Relaxed point defects in Cu2Ga2Te3S (C2)

Each is one defect in a periodic cell, named by the atoms that it adds and removes. Nearby atoms may have rearranged, and its site needn't be the most stable one. Unless it was free, the lattice is the bulk crystal's, which may come from another functional.

Zn in place of one Cu atom (Cu11Ga12S6Te18Zn, charge -1), loosely relaxed in r2SCAN+rVV10:
48
Lattice="-3.8806 8.7555 -5.2172 3.8806 8.7555 5.2172 5.1234 0 -10.4421" pbc="T T T"
Te 2.59 7.147 -11.673
Zn 0.613 8.891 -11.438
Te 5.128 10.037 -10.325
Cu 3.258 11.688 -9.568
Cu 3.232 5.861 -9.519
Te 1.322 10.079 -9.141
Ga 5.755 2.751 -8.496
Ga 5.733 8.414 -8.373
Ga 5.657 14.341 -8.429
S 3.855 1.464 -7.999
S 3.853 7.16 -7.785
S 3.84 13.028 -7.829
Ga 1.972 2.762 -7.309
Ga 2.069 14.458 -7.213
Ga 2.007 8.455 -7.123
Te -0.061 7.062 -6.58
Te 6.411 10.098 -6.475
Te 6.19 4.189 -6.382
Te 0.001 13.034 -6.432
Cu -1.997 8.651 -6.189
Cu 4.512 11.758 -6.06
Cu 4.311 5.85 -6.007
Te 2.734 16.064 -5.283
Te 2.451 4.292 -5.188
Te 2.604 10.191 -5.205
Cu 0.64 6.014 -4.377
Cu 7.144 8.76 -4.429
Cu 0.586 11.589 -4.414
Te -1.345 9.941 -4.085
Te 5.179 7.177 -4.012
Te 5.127 13.07 -3.977
Ga 3.122 2.728 -3.198
Ga 3.138 8.583 -3.196
Ga 2.498 14.041 -3.222
S 1.316 1.36 -2.606
S 1.328 7.23 -2.598
S 0.725 12.428 -2.317
Ga -0.502 2.701 -2.002
Ga -0.487 8.577 -2.023
Ga -0.669 14.165 -1.933
Te 3.868 10.063 -1.186
Cu 1.949 5.928 -0.847
Cu 1.926 11.578 -0.634
Te 0.049 4.367 -0.026
Te -0.017 15.888 -0.039
Cu 4.681 8.752 0.86
Te 2.754 7.093 1.299
Te 2.658 13.046 1.268

Zn in place of one Ga atom (Cu24Ga23S12Te36Zn, charge -1), relaxed in r2SCAN+rVV10:
96
Lattice="-1.319 8.7555 -10.4382 12.8847 -5.837 -0.0078 -7.7613 -5.837 -10.4344" pbc="T T T"
S 2.49 -1.632 -18.256
S -3.911 1.313 -18.264
Ga 0.707 -0.305 -17.688
Ga -5.748 2.678 -17.732
Te 5.064 -4.519 -16.884
Te -1.406 -1.616 -16.88
Cu 3.104 -2.92 -16.503
Cu -3.332 0.006 -16.504
Te 1.235 -4.492 -15.651
Te 1.243 1.342 -15.675
Te -5.216 4.271 -15.671
Te -5.205 -1.567 -15.646
Cu -0.637 -2.915 -14.807
Cu -7.079 0.01 -14.801
Cu 5.812 0.028 -14.804
Cu -0.617 2.92 -14.808
Te 3.863 -7.452 -14.449
Te -2.577 -4.542 -14.435
Te 3.879 -1.613 -14.447
Te -2.569 1.305 -14.438
Ga 1.795 -0.261 -13.651
Ga -4.655 2.668 -13.655
Ga 1.787 -6.104 -13.634
Ga -4.653 -3.181 -13.619
S 6.411 -4.515 -13.06
S -0.037 -1.602 -13.055
S -0.035 4.237 -13.052
S 6.412 1.321 -13.041
Ga -1.867 -6.103 -12.452
Ga 4.577 -3.182 -12.47
Ga -1.867 -0.264 -12.46
Ga 4.58 2.66 -12.47
Ga -1.858 5.588 -12.453
Ga 4.586 -8.966 -12.431
Te 2.494 -4.532 -11.664
Te 8.94 -1.615 -11.672
Te 2.494 1.305 -11.667
Te -3.944 -1.615 -11.645
Cu 0.562 -8.754 -11.286
Cu -5.874 -5.802 -11.278
Cu 6.997 -5.833 -11.307
Cu 0.563 -2.915 -11.304
Cu 6.996 -0.005 -11.296
Cu 0.556 2.926 -11.292
Te 5.156 -7.404 -10.43
Te -1.308 -4.485 -10.443
Te 5.117 -1.571 -10.442
Te -1.317 1.354 -10.437
Te 5.122 4.268 -10.444
Te -1.317 7.205 -10.436
Cu 3.275 -5.849 -9.606
Cu -3.193 -2.929 -9.568
Cu 3.246 0.003 -9.59
Cu -3.196 2.923 -9.584
Cu 9.672 2.915 -9.584
Cu 3.256 5.844 -9.588
Te 1.326 -7.464 -9.216
Te -5.156 -4.508 -9.204
Te 7.755 -4.545 -9.223
Te 1.301 -1.618 -9.222
Te 7.739 1.287 -9.226
Te 1.308 4.223 -9.219
Zn 5.624 -9.046 -8.404
Ga -0.756 -6.109 -8.424
Ga 5.674 -3.195 -8.427
Ga -0.779 -0.262 -8.41
Ga 5.67 2.652 -8.421
Ga -0.77 5.591 -8.412
S 3.841 -4.534 -7.84
S -2.606 -1.598 -7.825
S 10.285 -1.599 -7.841
S 3.838 1.31 -7.832
Ga 8.421 -6.12 -7.224
Ga 2.021 -3.187 -7.246
Ga 8.456 -0.262 -7.242
Ga 2.017 2.662 -7.239
Te 6.373 -7.477 -6.455
Te -0.067 -4.534 -6.442
Te 6.372 -1.62 -6.448
Te -0.066 1.307 -6.441
Cu 4.451 -5.85 -6.094
Cu -2.013 -2.92 -6.076
Cu 10.883 -2.911 -6.087
Cu 4.436 -0.003 -6.077
Te 9.009 -4.477 -5.231
Te 2.556 -1.57 -5.221
Cu 7.125 -2.919 -4.369
Cu 0.685 0.012 -4.358
Te 5.186 -4.546 -4.018
Te -1.256 -1.617 -4.003
Ga 9.556 -6.081 -3.2
Ga 3.128 -3.181 -3.193
S 7.718 -1.613 -2.61
S 1.27 1.327 -2.606
Te 10.269 -4.526 -1.224
Te 3.803 -1.607 -1.218

One S vacancy (Cu16Ga16S7Te24), relaxed in r2SCAN+rVV10:
63
Lattice="0 -11.674 0 -10.323 5.837 -5.2133 5.1234 -5.837 -10.4421" pbc="T T T"
Te -5.138 -7.55 -15.525
Ga -4.901 -9.49 -13.56
Ga -4.68 -3.147 -13.627
S -0.023 -13.315 -13.024
S -0.029 -7.44 -13.011
Ga -1.832 -11.925 -12.472
Ga -1.938 -6.157 -12.456
Cu -6.006 0.482 -11.898
Te -4.01 -7.597 -11.753
Te -4.056 -1.459 -11.696
Te 2.519 -10.403 -11.608
Te 2.563 -4.561 -11.536
Cu -5.92 -5.946 -11.313
Cu 0.587 -2.943 -11.258
Cu 0.618 -8.715 -11.224
Te -1.371 -4.487 -10.465
Te -7.695 -1.491 -10.485
Te -1.267 -10.325 -10.411
Te 5.057 -7.328 -10.392
Cu -3.256 -2.878 -9.652
Cu 3.282 -11.783 -9.564
Cu -3.225 -8.78 -9.618
Te -5.157 -4.566 -9.269
Te -5.201 1.276 -9.341
Te 1.418 -7.296 -9.18
Te 1.372 -13.434 -9.123
Cu 3.369 -5.355 -8.978
Ga -7.21 -3.168 -8.452
Ga -7.244 2.659 -8.469
Ga -0.7 -11.994 -8.421
Ga -0.806 -6.088 -8.404
S -2.615 -7.478 -7.853
S -2.608 -1.603 -7.865
S 3.843 -10.375 -7.832
S -9.02 -4.536 -7.842
Ga -4.445 -6.116 -7.269
Ga 2.263 -3.653 -7.316
Ga -4.443 -0.252 -7.301
Ga 2.042 -8.984 -7.25
Te -0.033 -10.361 -6.465
Te -6.515 -7.496 -6.463
Te -0.101 -4.538 -6.43
Te -6.504 -1.622 -6.447
Cu -2.006 -8.769 -6.077
Cu -8.433 -5.858 -6.063
Cu -2.04 -2.894 -6.082
Cu -8.456 -0.01 -6.043
Te 2.5 -13.387 -5.351
Te -3.881 -4.519 -5.217
Te -3.881 1.332 -5.217
Cu 0.695 -11.684 -4.391
Cu 0.672 -5.858 -4.371
Cu -5.721 -2.894 -4.352
Cu -5.755 2.905 -4.357
Te -1.246 -7.496 -3.971
Te -7.66 -4.538 -4.005
Te -1.257 -1.622 -3.987
Te -7.728 1.313 -3.969
Ga -3.316 -6.116 -3.165
Ga -3.318 -0.252 -3.133
S 1.259 -4.536 -2.592
Ga -0.517 -9.015 -1.965
Ga -0.551 -3.168 -1.982

Ni in place of one Cu atom (Cu11Ga12NiS6Te18, charge +1, atomic moments summing to 1.7 μB), loosely relaxed in r2SCAN+rVV10:
48
Lattice="-3.8806 8.7555 -5.2172 3.8806 8.7555 5.2172 5.1234 0 -10.4421" pbc="T T T"
Te 2.494 12.983 -11.662
Te 2.464 7.128 -11.638
Ni 0.511 8.739 -11.342
Cu 3.256 5.841 -9.578
Cu 3.24 11.654 -9.608
Te 1.286 10.005 -9.264
Ga 5.692 2.68 -8.432
Ga 5.706 8.497 -8.412
Ga 5.638 14.319 -8.43
S 3.85 1.332 -7.811
S 3.873 7.155 -7.832
S 3.817 12.963 -7.837
Ga 2.005 14.329 -7.262
Ga 1.98 2.658 -7.231
Ga 2.029 8.471 -7.246
Te -0.057 12.953 -6.452
Te -0.061 7.144 -6.433
Te 6.395 10.058 -6.426
Cu 4.435 5.843 -6.074
Cu -2.007 8.763 -6.077
Cu 4.437 11.673 -6.079
Te 2.548 4.279 -5.236
Te 2.555 10.101 -5.236
Te 2.583 15.936 -5.201
Cu 0.683 5.851 -4.362
Cu 0.69 11.673 -4.365
Cu 7.135 8.753 -4.337
Te 5.169 7.15 -3.998
Te -1.255 10.055 -3.998
Te 5.201 12.963 -4.007
Ga 3.096 2.667 -3.237
Ga 3.073 8.491 -3.199
Ga 3.135 14.314 -3.169
S 1.282 1.323 -2.609
S 1.25 7.148 -2.593
S 1.285 12.99 -2.616
Ga -0.546 2.67 -2.013
Ga -0.562 8.521 -2
Ga -0.539 14.321 -2.011
Te 3.797 10.05 -1.219
Cu 1.89 5.836 -0.86
Cu 1.886 11.708 -0.844
Te 0.004 4.285 -0.002
Te 0.027 10.117 0.018
Te 0 15.942 0
Cu 4.58 8.762 0.858
Te 2.659 7.117 1.22
Te 2.623 12.993 1.241

Ni in place of one Cu atom (Cu11Ga12NiS6Te18, charge +3, atomic moments summing to 1.7 μB), relaxed in r2SCAN+rVV10:
48
Lattice="-3.8806 8.7555 -5.2172 3.8806 8.7555 5.2172 5.1234 0 -10.4421" pbc="T T T"
Te 2.447 7.157 -11.631
Te 2.485 12.98 -11.633
Ni 0.46 8.72 -11.338
Cu 3.249 5.848 -9.573
Cu 3.244 11.651 -9.599
Te 1.297 10.002 -9.288
Ga 5.732 2.714 -8.438
Ga 5.703 8.498 -8.403
Ga 5.647 14.329 -8.422
S 3.902 1.339 -7.82
S 3.855 7.155 -7.83
S 3.818 12.963 -7.837
Ga 2.004 8.484 -7.259
Ga 1.994 14.335 -7.261
Ga 2.007 2.658 -7.231
Te -0.081 7.135 -6.422
Te 6.376 10.044 -6.4
Te -0.069 12.942 -6.444
Cu 4.426 5.841 -6.078
Cu -2.012 8.763 -6.075
Cu 4.432 11.67 -6.088
Te 2.55 10.118 -5.252
Te 2.551 4.284 -5.234
Te 2.557 15.915 -5.179
Cu 0.685 5.844 -4.365
Cu 0.695 11.675 -4.362
Cu 7.154 8.757 -4.318
Te 5.197 7.145 -4.018
Te -1.223 10.036 -4.006
Te 5.213 12.948 -4.027
Ga 3.095 2.66 -3.236
Ga 3.09 8.508 -3.218
Ga 3.138 14.307 -3.161
S 1.273 1.317 -2.605
S 1.275 7.138 -2.61
S 1.278 12.979 -2.61
Ga -0.554 2.673 -2.008
Ga -0.537 8.511 -1.997
Ga -0.546 14.335 -2.007
Te 3.788 10.05 -1.217
Cu 1.884 5.836 -0.867
Cu 1.878 11.699 -0.847
Te -0.005 4.303 -0.009
Te 0.022 10.12 0.021
Te 0.005 15.949 0.005
Cu 4.569 8.772 0.856
Te 2.657 7.117 1.209
Te 2.629 12.98 1.229

Ni in place of one Cu atom (Cu11Ga12NiS6Te18, atomic moments summing to 0.9 μB), loosely relaxed in r2SCAN+rVV10:
48
Lattice="-3.8806 8.7555 -5.2172 3.8806 8.7555 5.2172 5.1234 0 -10.4421" pbc="T T T"
Te 2.497 12.978 -11.663
Te 2.432 7.176 -11.632
Ni 0.507 8.784 -11.261
Te 5.116 4.271 -10.445
Cu 3.244 5.852 -9.595
Cu 3.263 11.682 -9.587
Te 1.342 10.045 -9.238
Ga 5.651 2.654 -8.414
Ga 5.694 8.489 -8.428
Ga 5.648 14.344 -8.407
S 3.862 1.265 -7.81
S 3.862 7.154 -7.836
S 3.833 12.99 -7.825
Ga 2.025 2.626 -7.243
Ga 2.03 8.498 -7.248
Ga 1.998 14.324 -7.245
Te -0.056 7.144 -6.454
Te 6.389 10.057 -6.455
Te -0.067 12.949 -6.461
Cu 4.435 5.844 -6.074
Cu -2.004 8.765 -6.075
Cu 4.441 11.676 -6.076
Te 2.552 4.264 -5.234
Te 2.559 10.102 -5.216
Te 2.6 15.925 -5.237
Cu 0.681 5.851 -4.372
Cu 7.121 8.756 -4.37
Cu 0.681 11.674 -4.364
Te 5.165 7.142 -3.994
Te -1.271 10.06 -3.99
Te 5.202 12.956 -3.991
Ga 3.121 2.646 -3.23
Ga 3.082 8.489 -3.19
Ga 3.118 14.319 -3.197
S 1.287 1.319 -2.616
S 1.25 7.148 -2.598
S 1.281 12.986 -2.61
Ga -0.542 2.665 -2.023
Ga -0.582 8.502 -2.006
Ga -0.546 14.32 -2.014
Te 3.811 10.056 -1.223
Cu 1.883 5.838 -0.856
Cu 1.879 11.691 -0.844
Te 0.014 10.102 0.005
Te -0.001 15.937 -0.002
Cu 4.6 8.756 0.84
Te 2.656 7.131 1.22
Te 2.611 12.998 1.239

Ni in place of one Cu atom (Cu11Ga12NiS6Te18, charge +2, atomic moments summing to 0.9 μB), loosely relaxed in r2SCAN+rVV10:
48
Lattice="-3.8806 8.7555 -5.2172 3.8806 8.7555 5.2172 5.1234 0 -10.4421" pbc="T T T"
Te 2.484 12.982 -11.658
Te 2.449 7.125 -11.636
Ni 0.505 8.738 -11.359
Te 5.12 15.952 -10.443
Cu 3.255 5.841 -9.583
Cu 3.237 11.654 -9.613
Te 1.289 10.006 -9.286
Ga 5.694 2.695 -8.441
Ga 5.707 8.503 -8.418
Ga 5.637 14.324 -8.434
S 3.85 1.34 -7.813
S 3.868 7.156 -7.84
S 3.812 12.962 -7.843
Ga 2.022 8.484 -7.261
Ga 1.996 14.335 -7.265
Ga 1.973 2.673 -7.238
Te -0.065 12.95 -6.452
Te -0.071 7.143 -6.437
Te 6.385 10.052 -6.422
Cu 4.431 5.846 -6.083
Cu -2.013 8.765 -6.084
Cu 4.432 11.671 -6.09
Te 2.545 4.29 -5.24
Te 2.55 10.113 -5.247
Te 2.578 15.944 -5.211
Cu 0.68 5.854 -4.367
Cu 0.687 11.673 -4.367
Cu 7.136 8.756 -4.328
Te 5.175 7.149 -4.011
Te -1.251 10.05 -4.005
Te 5.204 12.961 -4.026
Ga 3.096 2.673 -3.243
Ga 3.073 8.502 -3.21
Ga 3.134 14.322 -3.182
S 1.279 1.322 -2.616
S 1.249 7.149 -2.601
S 1.281 12.989 -2.622
Ga -0.552 2.675 -2.017
Ga -0.57 8.522 -1.999
Ga -0.543 14.332 -2.014
Te 3.786 10.052 -1.219
Cu 1.888 5.838 -0.872
Cu 1.878 11.708 -0.852
Te 0.002 4.297 -0.011
Te 0.021 10.124 0.014
Cu 4.579 8.764 0.854
Te 2.662 7.117 1.206
Te 2.625 12.99 1.228

Ni in place of one Cu atom (Cu23Ga24NiS12Te36, charge -1), relaxed in r2SCAN+rVV10:
96
Lattice="-1.319 8.7555 -10.4382 12.8847 -5.837 -0.0078 -7.7613 -5.837 -10.4344" pbc="T T T"
S -3.909 1.308 -18.268
S 2.543 -1.703 -18.192
Ga 0.745 -0.306 -17.697
Ga -5.777 2.613 -17.675
Te -1.379 -1.611 -16.883
Te 4.976 -4.482 -16.847
Ni 3.112 -2.914 -16.499
Cu -3.32 -0.001 -16.509
Te 1.296 -4.399 -15.69
Te -5.211 -1.558 -15.658
Te 1.24 1.326 -15.661
Te -5.221 4.264 -15.665
Cu -0.622 -2.914 -14.804
Cu -7.092 0.017 -14.816
Cu 5.787 -0.005 -14.788
Cu -0.618 2.911 -14.806
Te 3.851 -1.647 -14.525
Te 3.857 -7.454 -14.444
Te -2.566 -4.539 -14.437
Te -2.573 1.3 -14.434
Ga 1.77 -6.06 -13.684
Ga -4.654 -3.182 -13.642
Ga 1.823 -0.283 -13.638
Ga -4.661 2.656 -13.645
S 6.395 -4.519 -13.059
S -0.039 -1.603 -13.044
S 6.403 1.311 -13.047
S -0.036 4.226 -13.05
Ga 4.569 -9.005 -12.461
Ga -1.866 -6.106 -12.458
Ga 4.564 -3.145 -12.503
Ga -1.865 -0.266 -12.456
Ga 4.577 2.654 -12.457
Ga -1.858 5.576 -12.45
Te 2.501 -4.53 -11.677
Te -3.955 -1.617 -11.657
Te 8.936 -1.618 -11.669
Te 2.495 1.306 -11.653
Cu 0.56 -8.747 -11.3
Cu -5.895 -5.831 -11.284
Cu 6.993 -5.831 -11.305
Cu 0.56 -2.924 -11.297
Cu 6.997 0.002 -11.288
Cu 0.555 2.922 -11.287
Te 5.122 -7.406 -10.437
Te -1.325 -4.485 -10.438
Te 5.118 -1.566 -10.442
Te -1.324 1.352 -10.433
Te 5.131 4.268 -10.442
Te -1.317 7.181 -10.43
Cu 3.244 -5.827 -9.597
Cu -3.209 -2.923 -9.578
Cu 3.25 0.003 -9.582
Cu -3.195 2.927 -9.578
Cu 9.699 2.922 -9.569
Cu 3.259 5.836 -9.588
Te 1.315 -7.46 -9.223
Te -5.152 -4.541 -9.202
Te 7.745 -4.539 -9.226
Te 1.305 -1.623 -9.218
Te 7.753 1.297 -9.219
Te 1.312 4.219 -9.219
Ga 5.618 -9.067 -8.405
Ga -0.761 -6.109 -8.422
Ga 5.668 -3.174 -8.416
Ga -0.773 -0.263 -8.411
Ga 5.679 2.652 -8.415
Ga -0.753 5.592 -8.374
S 3.838 -4.527 -7.833
S -2.607 -1.605 -7.829
S 10.282 -1.594 -7.836
S 3.842 1.312 -7.826
Ga 8.439 -6.107 -7.243
Ga 2.012 -3.187 -7.238
Ga 8.474 -0.231 -7.208
Ga 2.018 2.66 -7.243
Te 6.364 -7.471 -6.446
Te -0.073 -4.539 -6.437
Te 6.379 -1.613 -6.442
Te -0.067 1.304 -6.438
Cu 4.425 -5.85 -6.083
Cu -2.02 -2.928 -6.077
Cu 10.879 -2.914 -6.086
Cu 4.44 -0.003 -6.073
Te 9.003 -4.487 -5.227
Te 2.56 -1.569 -5.218
Cu 7.123 -2.917 -4.367
Cu 0.68 0.001 -4.361
Te 5.185 -4.548 -4.01
Te -1.261 -1.626 -4.002
Ga 9.552 -6.097 -3.196
Ga 3.118 -3.185 -3.195
S 7.721 -1.602 -2.619
S 1.273 1.316 -2.609
Te 10.259 -4.537 -1.216
Te 3.806 -1.614 -1.219

Co in place of one Cu atom (CoCu11Ga12S6Te18, charge +2, atomic moments summing to 1.9 μB), loosely relaxed in r2SCAN+rVV10:
48
Lattice="-3.8806 8.7555 -5.2172 3.8806 8.7555 5.2172 5.1234 0 -10.4421" pbc="T T T"
Te 2.505 7.116 -11.689
Te 2.494 12.985 -11.65
Co 0.535 8.706 -11.286
Te 5.12 4.275 -10.436
Cu 3.255 5.839 -9.581
Cu 3.255 11.661 -9.608
Te 1.299 10.046 -9.22
Ga 5.643 14.3 -8.455
Ga 5.703 2.678 -8.417
Ga 5.704 8.5 -8.404
S 3.856 1.3 -7.782
S 3.86 7.155 -7.843
S 3.819 12.961 -7.835
Ga 1.982 14.312 -7.283
Ga 1.983 2.666 -7.221
Ga 2.026 8.475 -7.234
Te -0.073 7.14 -6.429
Te 6.388 10.049 -6.413
Te -0.075 12.948 -6.443
Cu 4.433 5.847 -6.085
Cu -2.011 8.763 -6.077
Cu 4.436 11.665 -6.085
Te 2.549 4.298 -5.23
Te 2.555 10.115 -5.237
Te 2.512 15.92 -5.232
Cu 0.68 5.854 -4.354
Cu 0.692 11.674 -4.363
Cu 7.142 8.759 -4.325
Te 5.185 7.146 -4.016
Te -1.242 10.049 -4.002
Te 5.21 12.952 -4.019
Ga 3.083 2.683 -3.227
Ga 3.091 8.5 -3.212
Ga 3.142 14.322 -3.176
S 1.278 1.318 -2.609
S 1.271 7.146 -2.595
S 1.285 12.995 -2.623
Ga -0.55 2.665 -2.01
Ga -0.518 8.541 -2.001
Ga -0.542 14.336 -2.017
Te 3.783 10.053 -1.225
Cu 1.88 5.833 -0.858
Cu 1.878 11.708 -0.858
Te 0.03 10.122 0.024
Te -0.002 15.945 -0.001
Cu 4.551 8.779 0.855
Te 2.646 7.125 1.213
Te 2.632 12.976 1.23

Co in place of one Cu atom (CoCu11Ga12S6Te18, charge +4, atomic moments summing to 3.5 μB), loosely relaxed in r2SCAN+rVV10:
48
Lattice="-3.8806 8.7555 -5.2172 3.8806 8.7555 5.2172 5.1234 0 -10.4421" pbc="T T T"
Te 2.509 7.117 -11.688
Te 2.477 12.963 -11.647
Co 0.554 8.717 -11.282
Te 5.112 4.286 -10.429
Te 5.116 15.959 -10.446
Cu 3.253 5.846 -9.575
Cu 3.245 11.661 -9.604
Te 1.303 10.036 -9.209
Ga 5.657 14.312 -8.457
Ga 5.69 2.668 -8.427
Ga 5.684 8.5 -8.408
S 3.849 1.292 -7.789
S 3.843 7.151 -7.834
S 3.832 12.961 -7.846
Ga 2.004 14.316 -7.281
Ga 1.99 2.673 -7.223
Ga 2.02 8.481 -7.211
Te -0.082 7.126 -6.405
Te 6.361 10.041 -6.413
Te -0.077 12.961 -6.44
Cu 4.427 5.838 -6.092
Cu -2.011 8.756 -6.08
Cu 4.433 11.678 -6.087
Te 2.557 4.297 -5.222
Te 2.562 10.132 -5.233
Te 2.533 15.93 -5.238
Cu 0.695 11.682 -4.372
Cu 0.689 5.834 -4.338
Cu 7.146 8.764 -4.341
Te 5.204 7.13 -4.032
Te -1.228 10.042 -4.019
Te 5.212 12.954 -4.028
Ga 3.086 2.673 -3.206
Ga 3.124 8.515 -3.21
Ga 3.133 14.329 -3.18
S 1.265 1.31 -2.605
S 1.291 7.16 -2.61
S 1.282 12.988 -2.621
Ga -0.559 2.671 -2
Ga -0.507 8.541 -1.997
Ga -0.56 14.343 -2.025
Te 3.782 10.052 -1.204
Cu 1.866 5.834 -0.869
Cu 1.866 11.696 -0.864
Te 0.021 10.134 0.027
Cu 4.565 8.761 0.859
Te 2.631 7.132 1.198
Te 2.636 12.956 1.218

Co in place of one Cu atom (CoCu11Ga12S6Te18, atomic moments summing to 1.9 μB), loosely relaxed in r2SCAN+rVV10:
48
Lattice="-3.8806 8.7555 -5.2172 3.8806 8.7555 5.2172 5.1234 0 -10.4421" pbc="T T T"
Te 2.455 7.157 -11.657
Te 2.5 12.981 -11.661
Co 0.461 8.768 -11.354
Cu 3.244 5.859 -9.591
Cu 3.233 11.655 -9.595
Te 1.285 10.023 -9.248
Ga 5.702 2.7 -8.446
Ga 5.69 8.487 -8.42
Ga 5.658 14.319 -8.407
S 3.865 1.361 -7.857
S 3.86 7.152 -7.828
S 3.827 12.97 -7.838
Ga 2.02 8.49 -7.256
Ga 2.002 2.666 -7.235
Ga 2.008 14.318 -7.238
Te -0.058 7.139 -6.438
Te 6.392 10.053 -6.443
Te -0.061 12.959 -6.447
Cu 4.438 5.846 -6.067
Cu -2.002 8.764 -6.073
Cu 4.442 11.675 -6.078
Te 2.557 4.274 -5.217
Te 2.562 10.099 -5.229
Te 2.568 15.903 -5.195
Cu 0.679 5.848 -4.36
Cu 7.142 8.754 -4.356
Cu 0.69 11.67 -4.365
Te 5.187 7.142 -3.988
Te -1.254 10.055 -3.993
Te 5.195 12.97 -4
Ga 3.115 2.653 -3.211
Ga 3.098 8.493 -3.2
Ga 3.112 14.302 -3.168
S 1.282 1.324 -2.605
S 1.272 7.155 -2.604
S 1.272 12.975 -2.601
Ga -0.543 2.663 -2.015
Ga -0.567 8.488 -2.009
Ga -0.543 14.326 -2.009
Te 3.814 10.052 -1.221
Cu 1.89 5.846 -0.859
Cu 1.876 11.677 -0.84
Te -0.002 4.293 -0.014
Te 0.007 10.096 0.009
Te 0.01 15.932 0.007
Cu 4.584 8.76 0.857
Te 2.649 7.13 1.226
Te 2.618 12.98 1.235

Co in place of one Cu atom (CoCu11Ga12S6Te18, charge -1, atomic moments summing to 1.1 μB), loosely relaxed in r2SCAN+rVV10:
48
Lattice="-3.8806 8.7555 -5.2172 3.8806 8.7555 5.2172 5.1234 0 -10.4421" pbc="T T T"
Te 2.493 12.96 -11.679
Te 2.439 7.157 -11.627
Co 0.507 8.703 -11.378
Te 5.108 10.094 -10.433
Cu 3.247 5.862 -9.586
Cu 3.211 11.661 -9.578
Te 1.268 10.011 -9.322
Ga 5.636 2.651 -8.449
Ga 5.677 8.494 -8.413
Ga 5.667 14.335 -8.391
S 3.856 1.288 -7.771
S 3.846 7.16 -7.819
S 3.826 12.992 -7.837
Ga 2.017 2.635 -7.259
Ga 2.002 8.524 -7.291
Ga 2.014 14.354 -7.216
Te -0.06 7.137 -6.472
Te 6.395 10.062 -6.433
Te -0.039 12.957 -6.443
Cu 4.433 5.83 -6.077
Cu -1.99 8.774 -6.072
Cu 4.442 11.691 -6.077
Te 2.557 16.032 -5.251
Te 2.552 4.252 -5.232
Te 2.555 10.117 -5.245
Cu 0.687 5.849 -4.385
Cu 7.146 8.761 -4.335
Cu 0.668 11.664 -4.345
Te 5.2 7.132 -4.006
Te -1.271 10.042 -3.965
Te 5.187 12.991 -3.999
Ga 3.079 14.354 -3.262
Ga 3.13 2.64 -3.217
Ga 3.125 8.504 -3.229
S 1.27 1.335 -2.602
S 1.326 7.153 -2.641
S 1.265 12.994 -2.605
Ga -0.545 2.688 -2.01
Ga -0.555 8.435 -2.014
Ga -0.558 14.325 -2.003
Te 3.795 10.065 -1.239
Cu 1.916 5.846 -0.889
Cu 1.855 11.683 -0.848
Te 0.017 4.32 -0.027
Te 0.013 15.942 0.009
Cu 4.541 8.789 0.862
Te 2.63 7.129 1.224
Te 2.618 12.988 1.222

Co in place of one Cu atom (CoCu11Ga12S6Te18, charge +1, atomic moments summing to 2.7 μB), loosely relaxed in r2SCAN+rVV10:
48
Lattice="-3.8806 8.7555 -5.2172 3.8806 8.7555 5.2172 5.1234 0 -10.4421" pbc="T T T"
Te 2.51 7.111 -11.693
Te 2.498 12.99 -11.66
Co 0.538 8.705 -11.284
Te 5.122 4.269 -10.437
Cu 3.253 5.84 -9.581
Cu 3.25 11.665 -9.609
Te 1.292 10.05 -9.212
Ga 5.641 14.292 -8.457
Ga 5.7 2.674 -8.417
Ga 5.702 8.497 -8.405
S 3.854 1.306 -7.784
S 3.863 7.159 -7.843
S 3.82 12.963 -7.833
Ga 1.985 14.305 -7.285
Ga 1.986 2.666 -7.226
Ga 2.029 8.468 -7.231
Te -0.07 12.954 -6.45
Te -0.065 7.144 -6.435
Te 6.396 10.053 -6.42
Cu 4.435 5.85 -6.081
Cu -2.007 8.764 -6.075
Cu 4.439 11.666 -6.082
Te 2.549 4.291 -5.232
Te 2.555 10.106 -5.236
Te 2.514 15.913 -5.23
Cu 0.678 5.855 -4.355
Cu 0.69 11.676 -4.367
Cu 7.14 8.76 -4.327
Te 5.178 7.149 -4.006
Te -1.25 10.057 -3.998
Te 5.199 12.962 -4.012
Ga 3.081 2.681 -3.226
Ga 3.089 8.493 -3.211
Ga 3.137 14.315 -3.169
S 1.281 1.321 -2.61
S 1.265 7.153 -2.594
S 1.282 12.998 -2.623
Ga -0.547 2.657 -2.012
Ga -0.522 8.54 -2.003
Ga -0.541 14.331 -2.017
Te 3.796 10.059 -1.236
Cu 1.882 5.838 -0.856
Cu 1.882 11.709 -0.858
Te 0.028 10.12 0.024
Te 0 15.94 -0.001
Cu 4.549 8.782 0.851
Te 2.643 7.126 1.22
Te 2.627 12.98 1.237

Ru in place of one Cu atom (Cu11Ga12RuS6Te18, charge +1), loosely relaxed in r2SCAN+rVV10:
48
Lattice="-3.8806 8.7555 -5.2172 3.8806 8.7555 5.2172 5.1234 0 -10.4421" pbc="T T T"
Te 2.511 13.014 -11.655
Te 2.352 7.164 -11.614
Ru 0.304 8.714 -11.431
Te 5.14 10.087 -10.41
Te 5.145 15.943 -10.405
Cu 3.233 5.878 -9.573
Cu 3.212 11.608 -9.634
Te 1.232 9.96 -9.372
Ga 5.776 2.857 -8.524
Ga 5.718 8.486 -8.391
Ga 5.62 14.283 -8.408
S 3.983 1.493 -7.89
S 3.802 12.91 -7.854
S 3.874 7.154 -7.818
Ga 2 8.468 -7.302
Ga 2.032 2.699 -7.22
Ga 2.004 14.278 -7.235
Te -0.067 12.918 -6.468
Te -0.065 7.125 -6.432
Te 6.425 10.029 -6.382
Cu -1.997 8.762 -6.077
Cu 4.459 11.655 -6.08
Cu 4.449 5.873 -6.042
Te 2.553 10.104 -5.28
Te 2.545 4.319 -5.208
Te 2.571 15.813 -5.111
Cu 0.697 11.656 -4.373
Cu 0.663 5.865 -4.334
Cu 7.18 8.765 -4.218
Te 5.206 7.154 -3.954
Te -1.267 10.073 -4.006
Te 5.205 12.96 -4.005
Ga 3.08 2.646 -3.256
Ga 3.089 8.522 -3.227
Ga 3.109 14.212 -3.094
S 1.277 1.31 -2.612
S 1.257 7.201 -2.608
S 1.255 12.919 -2.572
Ga -0.544 2.658 -2.008
Ga -0.615 8.513 -2
Ga -0.515 14.334 -1.982
Te 3.851 10.049 -1.23
Cu 1.943 5.882 -0.91
Cu 1.903 11.651 -0.805
Te 0.005 4.4 -0.093
Cu 4.604 8.743 0.848
Te 2.673 7.11 1.222
Te 2.614 12.982 1.252
